Relaxed structures: amorphous SiO2/HfO2 with an oxide layer of 75% Ho and 25% Sc

Each slab has the added oxide between SiO2 below and HfO2 above. Learned potentials melted, quenched and relaxed it. DFT then relaxed only its middle, for up to 12 steps.

A slab (Hf24Ho6O108Sc2Si24), relaxed in r2SCAN:
164
Lattice="10.5 0 0 0 10.5 0 0 0 29" pbc="T T F"
O 7.371 4.934 5.242
O 4.651 5.591 5.214
O 6.246 7.569 5.429
O 1.428 1.684 5.49
O 9.384 2.866 5.484
O 2.756 3.813 5.451
Si 6.162 5.963 5.731
O 9.777 0.232 5.754
O 4.251 1.66 5.916
Si 3.29 5.213 6.033
O 2.093 6.323 6.045
Si 10.389 1.69 6.058
Si 2.782 2.344 6.138
O 6.855 2.518 6.094
Si 8.045 3.649 6.071
O 6.211 10.37 6.055
O 8.3 8.687 6.202
O 0.492 8.458 6.392
Si 6.706 8.83 6.375
Si 5.757 1.38 6.529
Si 9.676 9.382 6.638
Si 1.117 7.121 7.084
O 6.214 5.723 7.337
O 8.59 4.231 7.511
O 3.717 4.89 7.563
O 10.267 6.33 7.57
O 10.495 1.789 7.69
O 2.528 2.356 7.757
O 6.161 8.542 7.872
O 5.701 1.542 8.142
O 9.468 9.701 8.208
Si 9.78 4.975 8.336
O 0.676 4.146 8.374
Si 5.046 5.304 8.369
O 2.06 7.514 8.355
Si 1.121 2.605 8.531
O 5.204 4.021 9.318
O 4.297 6.415 9.413
Si 5.6 2.423 9.525
Si 6.582 8.296 9.514
O 8.147 1.016 9.724
Si 2.742 6.917 9.699
Si 8.984 10.135 9.656
O 9.157 5.121 9.78
O 1.463 1.903 9.919
O 7.211 6.807 9.966
O 7.888 9.085 10.103
O 5.286 8.844 10.24
O 6.912 2.946 10.435
O 1.799 5.761 10.431
O 4.555 1.879 10.604
O 10.251 10.426 10.654
Si 8.594 6.272 10.78
O 2.198 8.023 10.841
Si 8.195 2.114 10.925
O 9.754 2.569 10.934
O 9.976 7.235 10.885
Si 0.386 1.385 10.992
Si 1.015 6.914 11.395
Ho 4.285 10.124 11.518
Ho 4.499 3.982 11.877
O 8.298 5.589 12.191
O 1.24 1.283 12.342
O 7.997 1.806 12.53
O 5.88 0.239 12.7
O 2.499 3.792 12.656
O 4.259 5.891 12.936
O 3.925 8.658 12.92
O 0.975 6.601 12.973
Si 6.574 1.505 13.338
Si 1.58 2.6 13.298
O 5.519 2.788 13.332
O 0.104 3.143 13.72
Si 4.429 7.378 13.701
Ho 9.314 5.278 14.088
O 6.036 7.528 14.069
O 2.617 1.931 14.343
Sc 2.656 5.29 14.297
O 9.049 7.554 14.354
O 3.21 7.157 14.848
O 7.022 1.436 14.901
Si 7.457 7.569 14.904
Ho 0.857 7.85 14.988
Ho 9.27 1.862 15.161
O 0.723 5.494 15.303
Ho 4.751 2.147 15.521
O 3.814 4.283 15.526
O 7.486 6.039 15.58
O 0.516 9.975 15.723
O 8.743 3.808 15.818
O 7.338 8.922 15.809
O 3.814 0.07 15.894
Sc 1.95 0.939 15.931
O 0.544 2.455 16.253
Hf 0.376 4.33 16.991
O 0.98 7.752 17.149
O 3.077 2.416 17.166
O 5.792 3.374 17.16
Hf 7.386 4.825 17.207
O 9.068 0.821 17.285
O 5.777 0.843 17.401
Hf 7.417 10.022 17.422
O 5.543 5.869 17.452
Hf 3.982 4.466 17.574
O 2.104 5.239 17.611
O 9.312 5.502 17.633
Hf 4.152 9.985 17.753
O 2.096 0.123 17.88
Hf 0.249 9.61 17.867
O 8.853 8.737 18.112
O 5.97 8.915 18.293
O 3.616 8.157 18.42
O 0.474 3.073 18.761
O 7.69 3.265 18.794
Hf 2.009 6.961 18.872
Hf 2.287 1.927 18.966
Hf 9.251 1.95 19.032
Hf 5.862 2.155 18.959
Hf 9.364 6.996 19.035
Hf 5.449 7.114 18.987
O 4.066 3.203 19.245
O 7.398 6.217 19.267
O 4.048 0.638 19.438
O 7.466 0.692 19.43
O 0.537 8.347 19.435
O 0.279 0.581 19.465
O 0.431 5.794 19.544
O 3.863 5.87 19.452
O 2.189 1.789 21.108
O 5.684 1.788 21.102
O 9.193 1.791 21.1
O 2.19 7.038 21.104
O 5.687 7.039 21.104
O 9.191 7.042 21.102
O 2.188 4.516 21.298
O 5.685 4.517 21.293
O 9.187 4.519 21.294
O 2.19 9.765 21.296
O 5.686 9.767 21.3
O 9.19 9.771 21.296
Hf 0.441 0.387 21.588
Hf 3.937 0.385 21.593
Hf 7.437 0.384 21.587
Hf 0.437 5.636 21.587
Hf 3.936 5.637 21.589
Hf 7.436 5.636 21.587
Hf 9.187 3.05 22.682
Hf 2.187 3.052 22.689
Hf 5.685 3.05 22.683
Hf 2.188 8.301 22.687
Hf 5.687 8.3 22.688
Hf 9.189 8.303 22.684
O 0.438 1.761 23.059
O 3.938 1.762 23.062
O 7.438 1.761 23.053
O 0.435 4.202 23.113
O 3.937 4.203 23.115
O 7.434 4.2 23.109
O 0.438 7.013 23.056
O 3.937 7.011 23.059
O 7.439 7.011 23.056
O 0.438 9.454 23.113
O 3.936 9.452 23.12
O 7.438 9.452 23.113

A slab (Hf24Ho6O108Sc2Si24), relaxed in r2SCAN:
164
Lattice="10.5 0 0 0 10.5 0 0 0 29" pbc="T T F"
O 0.847 8.879 5.139
O 0.932 1.259 5.354
O 0.265 6.257 5.466
O 2.784 7.264 5.481
Si 1.23 7.497 5.909
Si 0.783 10.255 5.99
O 1.045 3.868 6.059
O 8.918 4.305 6.128
O 5.348 8.243 6.091
O 4.71 5.647 6.219
Si 4.135 7.156 6.338
Si 10.377 4.962 6.372
Si 1.398 2.364 6.483
O 9.794 10.191 6.586
O 8.168 1.87 6.709
O 2.973 2.084 6.785
O 4.761 0.127 6.875
O 6.418 3.913 6.906
O 2.071 10.156 7.008
Si 7.937 3.423 7.083
O 7.31 9.97 7.091
Si 5.804 9.42 7.159
Si 8.584 0.428 7.333
Si 3.33 0.616 7.415
Si 5.347 4.935 7.534
O 1.03 7.616 7.538
O 0.608 2.029 7.864
O 10.328 5.417 7.935
O 3.703 7.353 7.897
O 4.253 4.157 8.444
O 5.888 6.121 8.556
O 8.192 3.64 8.656
Si 0.256 6.779 8.703
O 5.713 8.797 8.663
O 9.165 0.664 8.855
O 3.46 0.611 9.022
Si 4.938 7.411 8.953
O 9.568 7.897 9.115
Si 0.006 1.533 9.287
O 1.858 4.174 9.573
Si 3.398 3.899 9.865
O 1.167 0.84 10.198
O 9.969 2.722 10.248
Si 8.488 3.373 10.221
O 0.488 6.506 10.293
Si 2.784 0.919 10.408
O 4.44 7.641 10.464
O 3.39 2.403 10.7
Si 9.762 7.701 10.713
O 7.38 2.458 10.95
O 8.649 4.734 11.117
O 3.71 4.886 11.154
O 3.279 10.153 11.342
O 8.362 7.252 11.381
Ho 1.374 4.866 11.566
Si 3.727 8.614 11.58
O 0.059 8.75 11.636
O 2.452 7.632 11.899
Si 7.967 5.851 12.082
O 6.814 0.205 12.313
Si 7.39 1.678 12.402
O 6.453 5.554 12.483
Si 1.033 7.955 12.718
O 0.343 6.499 12.833
O 8.954 1.683 12.906
O 4.69 8.382 12.857
O 0.394 3.62 12.969
Ho 4.397 5.968 12.957
O 6.5 2.472 13.517
O 8.604 5.811 13.638
O 2.337 5.301 13.745
Si 10.063 2.475 13.78
Ho 6.261 9.501 13.872
O 1.433 8.709 14.033
O 8.009 8.422 14.213
O 0.639 1.399 14.368
O 3.388 0.226 14.535
Sc 0.146 5.14 14.461
O 4.777 4.464 14.622
Ho 7.075 4.274 14.651
O 9.278 3.463 14.835
Si 8.335 7.019 14.846
Si 2.083 1.081 15.097
Ho 4.871 2.035 15.109
O 4.176 7.03 15.209
O 2.811 2.528 15.36
Sc 2.792 8.665 15.44
Hf 3.036 5.18 15.571
O 7.072 6.384 15.643
O 9.753 6.799 15.588
O 5.92 0.094 15.774
O 1.154 4.465 16.183
O 1.863 6.977 16.221
O 1.622 10.394 16.215
O 6.458 3.142 16.354
Ho 5.475 6.995 17.074
Hf 0.263 7.047 17.404
O 4.089 8.946 17.397
O 4.09 5.065 17.479
O 9.594 8.977 17.533
O 9.508 5.167 17.647
O 4.627 1.793 17.701
O 9.771 1.844 17.711
O 1.706 1.909 17.716
Hf 5.609 10.367 17.718
Hf 0.594 0.095 17.949
Hf 0.53 3.632 17.943
Hf 5.694 3.703 18.035
O 6.673 8.542 18.07
O 6.582 5.567 18.338
O 1.384 8.541 18.355
O 1.313 5.769 18.618
O 7.264 0.366 18.777
Hf 8.373 8.958 19.06
Hf 3.105 1.837 19.158
Hf 8.537 1.816 19.245
O 7.227 3.322 19.236
Hf 8.348 5.205 19.196
Hf 3.115 8.905 19.228
Hf 3.066 5.255 19.288
O 1.952 3.537 19.449
O 1.966 0.157 19.455
O 9.197 7.099 19.544
O 4.052 7.076 19.612
O 4.48 10.487 19.626
O 9.677 0.045 19.705
O 4.426 3.582 19.713
O 9.715 3.598 19.718
O 8.456 1.82 21.347
O 3.209 1.822 21.351
O 3.204 5.314 21.353
O 8.454 5.314 21.354
O 3.207 8.813 21.354
O 8.456 8.811 21.352
O 0.482 1.816 21.547
O 5.733 1.815 21.542
O 5.731 5.314 21.55
O 5.732 8.814 21.547
O 0.479 5.316 21.556
O 0.482 8.813 21.55
Hf 4.62 0.065 21.836
Hf 9.87 0.065 21.834
Hf 4.616 3.564 21.835
Hf 9.867 3.565 21.84
Hf 4.617 7.062 21.837
Hf 9.867 7.064 21.843
Hf 1.954 1.816 22.934
Hf 7.204 1.816 22.931
Hf 1.953 5.314 22.939
Hf 7.202 5.313 22.938
Hf 1.953 8.813 22.938
Hf 7.202 8.813 22.935
O 3.247 0.067 23.306
O 8.496 0.067 23.301
O 3.245 3.564 23.309
O 8.495 3.564 23.311
O 3.244 7.064 23.308
O 8.494 7.065 23.313
O 0.807 0.066 23.361
O 6.057 0.067 23.36
O 0.804 3.563 23.366
O 6.054 3.563 23.36
O 0.804 7.067 23.37
O 6.054 7.065 23.363
